Relaxed crystal structures

Ga2O(CN2)2 (P42/mnm), relaxed in r2SCAN+rVV10:
{"group": "P4_2/mnm", "cell": {"a": 5.602, "c": 7.979}, "sites": [["Ga", "4e", 0, 0, 0.2162], ["C", "4f", 0.3094, 0.3094, 0], ["O", "2a", 0, 0, 0], ["N", "8j", 0.3039, 0.3039, 0.1535]]}

Ga2O(CN2)2 (P-3c1), relaxed in r2SCAN+rVV10:
{"group": "P-3c1", "cell": {"a": 5.356, "c": 22.977}, "sites": [["Ga", "4c", 0, 0, 0.193], ["Ga", "4d", "2/3", "1/3", 0.2133], ["Ga", "4d", "1/3", "2/3", 0.0021], ["O", "6f", 0.3084, 0, 0.25], ["N", "12g", 0.3782, 0.3775, 0.0494], ["C", "12g", 0.3579, 0.3392, 0.1019], ["N", "12g", 0.3436, 0.2979, 0.1542]]}

Ga2O(CN2)2 (Cmc21), relaxed in r2SCAN+rVV10:
{"group": "Cmc2_1", "cell": {"a": 9.843, "b": 10.281, "c": 5.767}, "sites": [["Ga", "8b", 0.1623, 0.2246, 0.28], ["O", "4a", 0, 0.2973, 0.2734], ["N", "8b", 0.2172, 0.1723, 0.5933], ["C", "8b", 0.2036, 0.0514, 0.6213], ["N", "8b", 0.1873, -0.0624, 0.6275]]}

Ga2O(CN2)2 (P1), relaxed in r2SCAN+rVV10:
{"group": "P1", "cell": {"a": 4.283, "b": 4.78, "c": 50.112, "alpha": 87.59, "beta": 90.33, "gamma": 89.93}, "sites": [["O", "1a", 0.96, 0.04, 0.004], ["O", "1a", 0.466, 0.5239, 0.004], ["Ga", "1a", 0.2142, 0.2746, 0.0204], ["Ga", "1a", 0.7141, 0.7755, 0.0183], ["O", "1a", 0.4605, 1.0003, 0.0425], ["O", "1a", -0.0292, 0.5294, 0.0425], ["Ga", "1a", 0.217, 0.7565, 0.0614], ["O", "1a", -0.0086, 0.9697, 0.0863], ["O", "1a", 0.446, 0.5215, 0.0863], ["Ga", "1a", 0.22, 0.2372, 0.1052], ["Ga", "1a", 0.7201, 0.7366, 0.1066], ["N", "1a", 0.4738, -0.0176, 0.1277], ["N", "1a", -0.0306, 0.4722, 0.1277], ["Ga", "1a", 0.2231, 0.7174, 0.1501], ["Ga", "1a", 0.7231, 0.2172, 0.1506], ["N", "1a", -0.0245, -0.0435, 0.1725], ["N", "1a", 0.4738, 0.4586, 0.1725], ["Ga", "1a", 0.2262, 0.1976, 0.195], ["Ga", "1a", 0.7262, 0.6976, 0.195], ["N", "1a", 0.4781, -0.0621, 0.2172], ["N", "1a", -0.0226, 0.4377, 0.2172], ["Ga", "1a", 0.2292, 0.6779, 0.2397], ["Ga", "1a", 0.7293, 0.1779, 0.2397], ["N", "1a", -0.0184, -0.0812, 0.2619], ["N", "1a", 0.4799, 0.4173, 0.2619], ["Ga", "1a", 0.2324, 0.158, 0.2845], ["Ga", "1a", 0.7322, 0.6583, 0.2841], ["N", "1a", 0.486, -0.105, 0.3066], ["N", "1a", -0.0183, 0.4016, 0.3066], ["Ga", "1a", 0.2354, 0.638, 0.3291], ["Ga", "1a", 0.7355, 0.139, 0.3284], ["O", "1a", 0.0066, -0.1004, 0.3484], ["O", "1a", 0.4666, 0.36, 0.3484], ["Ga", "1a", 0.2461, 0.1083, 0.3774], ["N", "1a", 0.6315, 0.5752, 0.4295], ["N", "1a", 0.8079, 0.5855, 0.4138], ["N", "1a", 0.1136, 0.0652, 0.4544], ["N", "1a", 0.316, 0.0585, 0.4678], ["N", "1a", 0.8208, 0.5473, 0.4938], ["N", "1a", 0.6214, 0.5412, 0.5073], ["N", "1a", 0.125, 0.0294, 0.5329], ["N", "1a", 0.3235, 0.0258, 0.5467], ["N", "1a", 0.8253, 0.513, 0.5722], ["N", "1a", 0.6291, 0.5109, 0.5861], ["N", "1a", 0.1306, -0.0035, 0.6116], ["N", "1a", 0.3289, -0.0007, 0.6254], ["N", "1a", 0.8313, 0.482, 0.651], ["N", "1a", 0.635, 0.4918, 0.6648], ["N", "1a", 0.1352, -0.0307, 0.6904], ["N", "1a", 0.3329, -0.006, 0.704], ["N", "1a", 0.8421, 0.4613, 0.7298], ["N", "1a", 0.6433, 0.5106, 0.7424], ["N", "1a", 0.1288, -0.0457, 0.7703], ["N", "1a", 0.3333, 0.0459, 0.7797], ["N", "1a", 0.8664, 0.4275, 0.8147], ["N", "1a", 0.6665, 0.5697, 0.8154], ["C", "1a", 0.1078, -0.0342, 0.8778], ["C", "1a", 0.4396, -0.0341, 0.8778], ["C", "1a", 0.6078, 0.2158, 0.8779], ["C", "1a", 0.9396, 0.2159, 0.8779], ["C", "1a", 0.1079, 0.4658, 0.8779], ["C", "1a", 0.4396, 0.4658, 0.8779], ["C", "1a", 0.6079, 0.7158, 0.8779], ["C", "1a", 0.9396, 0.7159, 0.8779], ["C", "1a", 0.1268, -0.0709, 0.9447], ["C", "1a", 0.7949, -0.0709, 0.9447], ["C", "1a", 0.6267, 0.1792, 0.9448], ["C", "1a", 0.295, 0.1791, 0.9448], ["C", "1a", 0.1267, 0.4292, 0.9448], ["C", "1a", 0.795, 0.4291, 0.9448], ["C", "1a", 0.6268, 0.6793, 0.9447], ["C", "1a", 0.2948, 0.6793, 0.9447]]}

Ga2O(CN2)2 (R-3), relaxed in r2SCAN+rVV10:
{"group": "R-3", "cell": {"a": 10.458, "c": 18.218}, "sites": [["N", "18f", 0.1205, -0.018, 0.1211], ["C", "18f", 0.1381, 0.1196, 0.1217], ["N", "18f", 0.2735, 0.2336, 0.1221], ["C", "18f", 0.1404, 0.0297, 0.3357], ["N", "18f", 0.2781, 0.0708, 0.3563], ["N", "18f", 0.1113, 0.1418, 0.3275], ["Ga", "18f", 0.3048, -0.049, 0.1325], ["Ga", "18f", 0.3331, -0.0421, 0.286], ["O", "18f", 0.2092, -0.1822, 0.2104]]}

Ga2O(CN2)2 (Cm), relaxed in r2SCAN+rVV10:
{"group": "Cm", "cell": {"a": 13.037, "b": 3.23, "c": 6.397, "beta": 109.12}, "sites": [["Ga", "2a", 0, 0, 0], ["O", "2a", 0.5608, 0, 0.1394], ["Ga", "2a", 0.6872, 0, 0.3897], ["N", "2a", 0.166, 0, 0.5312], ["C", "2a", 0.1035, 0, 0.6462], ["N", "2a", 0.042, 0, 0.7459], ["N", "2a", 0.8046, 0, 0.299], ["C", "2a", 0.828, 0, 0.1308], ["N", "2a", 0.8543, 0, -0.0365]]}

Ga2(CN2)3 (R-3c), relaxed in r2SCAN+rVV10:
{"group": "R-3c", "cell": {"a": 5.553, "c": 27.779}, "sites": [["Ga", "12c", 0, 0, 0.1644], ["C", "18e", 0.3126, 0, 0.25], ["N", "36f", 0.3327, 0.0523, 0.207]]}

Ga2O(CN2)2 (P-3), relaxed in r2SCAN+rVV10:
{"group": "P-3", "cell": {"a": 5.56, "c": 22.784}, "sites": [["Ga", "2d", "1/3", "2/3", 0.0028], ["N", "6g", 0.3863, 0.3857, 0.0492], ["C", "6g", 0.3533, 0.3325, 0.1015], ["N", "6g", 0.3326, 0.2792, 0.1539], ["Ga", "2c", 0, 0, 0.2019], ["Ga", "2d", "2/3", "1/3", 0.2047], ["N", "6g", 0.332, 0.0543, 0.2524], ["C", "6g", 0.3322, 0.0189, 0.3054], ["N", "6g", 0.3325, -0.0238, 0.3571], ["Ga", "6g", 0.3331, -0.0005, 0.4353], ["O", "6g", 0.3336, 0.3329, 0.4584]]}

Ga2O(CN2)2 (P1), relaxed in r2SCAN+rVV10:
{"group": "P1", "cell": {"a": 4.283, "b": 4.779, "c": 51.164, "alpha": 89.74, "beta": 90.94, "gamma": 89.94}, "sites": [["O", "1a", 0.98, 0.02, 0.0045], ["O", "1a", 0.4862, 0.5038, 0.0045], ["Ga", "1a", 0.2363, 0.2611, 0.0206], ["Ga", "1a", 0.7359, 0.7611, 0.0186], ["O", "1a", 0.4852, 0.9954, 0.0422], ["O", "1a", -0.0041, 0.5246, 0.0422], ["Ga", "1a", 0.2441, 0.7591, 0.0608], ["O", "1a", 0.0216, 0.9821, 0.0851], ["O", "1a", 0.4762, 0.5338, 0.0851], ["Ga", "1a", 0.2526, 0.257, 0.1037], ["Ga", "1a", 0.7528, 0.7569, 0.105], ["N", "1a", 0.5091, 0.011, 0.1256], ["N", "1a", 0.0046, 0.5008, 0.1256], ["Ga", "1a", 0.2612, 0.7548, 0.1476], ["Ga", "1a", 0.7613, 0.2548, 0.148], ["N", "1a", 0.0163, 0.0027, 0.1694], ["N", "1a", 0.5147, 0.5048, 0.1694], ["Ga", "1a", 0.2698, 0.2527, 0.1915], ["Ga", "1a", 0.7698, 0.7527, 0.1915], ["N", "1a", 0.5244, 0.0016, 0.2132], ["N", "1a", 0.0237, 0.5015, 0.2132], ["Ga", "1a", 0.2784, 0.7505, 0.2352], ["Ga", "1a", 0.7784, 0.2505, 0.2352], ["N", "1a", 0.0335, 0.0002, 0.257], ["N", "1a", 0.5318, 0.4986, 0.257], ["Ga", "1a", 0.287, 0.2483, 0.2791], ["Ga", "1a", 0.7869, 0.7483, 0.2787], ["N", "1a", 0.5434, -0.006, 0.3007], ["N", "1a", 0.039, 0.5005, 0.3007], ["Ga", "1a", 0.2955, 0.7462, 0.3227], ["Ga", "1a", 0.7954, 0.2462, 0.3221], ["O", "1a", 0.0692, 0.0149, 0.3416], ["O", "1a", 0.5292, 0.4755, 0.3416], ["Ga", "1a", 0.3049, 0.2437, 0.3701], ["C", "1a", 0.652, 0.2466, 0.4374], ["C", "1a", 0.9837, 0.2466, 0.4374], ["C", "1a", 0.152, 0.4966, 0.4373], ["C", "1a", 0.4837, 0.4966, 0.4373], ["C", "1a", 0.652, 0.7466, 0.4373], ["C", "1a", 0.9837, 0.7466, 0.4373], ["C", "1a", 0.152, 0.9966, 0.4375], ["C", "1a", 0.4837, 0.9966, 0.4375], ["N", "1a", 0.9337, 0.4241, 0.4988], ["N", "1a", 0.7346, 0.5675, 0.4993], ["N", "1a", 0.2714, 0.9612, 0.534], ["N", "1a", 0.4769, 0.0574, 0.5432], ["N", "1a", 0.9657, 0.5117, 0.5706], ["N", "1a", 0.7688, 0.5669, 0.5829], ["N", "1a", 0.2806, 1.0437, 0.6083], ["N", "1a", 0.4795, 1.076, 0.6216], ["N", "1a", 0.9831, 0.5621, 0.6467], ["N", "1a", 0.789, 0.5822, 0.6601], ["N", "1a", 0.2937, 1.0717, 0.6852], ["N", "1a", 0.4932, 1.0893, 0.6987], ["N", "1a", 0.9982, 0.5789, 0.7238], ["N", "1a", 0.8042, 0.5992, 0.7373], ["N", "1a", 0.3073, 1.0852, 0.7623], ["N", "1a", 0.5063, 1.1179, 0.7756], ["N", "1a", 1.0191, 0.5944, 0.801], ["N", "1a", 0.8221, 0.6502, 0.8132], ["N", "1a", 0.3109, 1.1042, 0.8407], ["N", "1a", 0.5161, 0.2009, 0.8498], ["N", "1a", 1.0538, 0.5951, 0.8843], ["N", "1a", 0.8549, 0.7385, 0.8849], ["C", "1a", 0.1415, -0.0808, 0.9463], ["C", "1a", 0.3097, 0.1692, 0.9464], ["C", "1a", 0.6414, 0.1692, 0.9464], ["C", "1a", 0.8096, 0.4192, 0.9465], ["C", "1a", 0.1413, 0.4193, 0.9465], ["C", "1a", 0.3095, 0.6693, 0.9464], ["C", "1a", 0.6414, 0.6693, 0.9464], ["C", "1a", 0.8096, 0.9192, 0.9463]]}

Ga2O(CN2)2 (Cc), relaxed in r2SCAN+rVV10:
{"group": "Cc", "cell": {"a": 12.849, "b": 5.297, "c": 11.952, "beta": 92.29}, "sites": [["Ga", "4a", 0, 0.0897, 0], ["Ga", "4a", 0.0558, 0.3965, 0.3386], ["Ga", "4a", 0.3102, 0.091, 0.3997], ["Ga", "4a", 0.441, 0.3835, 0.238], ["C", "4a", 0.1232, 0.2467, 0.6365], ["C", "4a", 0.1856, 0.2952, 0.9523], ["C", "4a", 0.2196, 0.4425, 0.2375], ["C", "4a", 0.2957, 0.3173, 0.5957], ["O", "4a", 0.4249, 0.074, 0.3059], ["O", "4a", 0.4922, 0.4172, 0.8608], ["N", "4a", 0.035, 0.1152, 0.6227], ["N", "4a", 0.0931, 0.3639, 0.9624], ["N", "4a", 0.1279, 0.4336, 0.713], ["N", "4a", 0.2043, 0.1986, 0.5737], ["N", "4a", 0.2081, 0.2709, 0.3147], ["N", "4a", 0.2743, 0.2403, 0.9399], ["N", "4a", 0.3079, 0.4875, 0.6842], ["N", "4a", 0.3711, 0.2623, 0.5275]]}
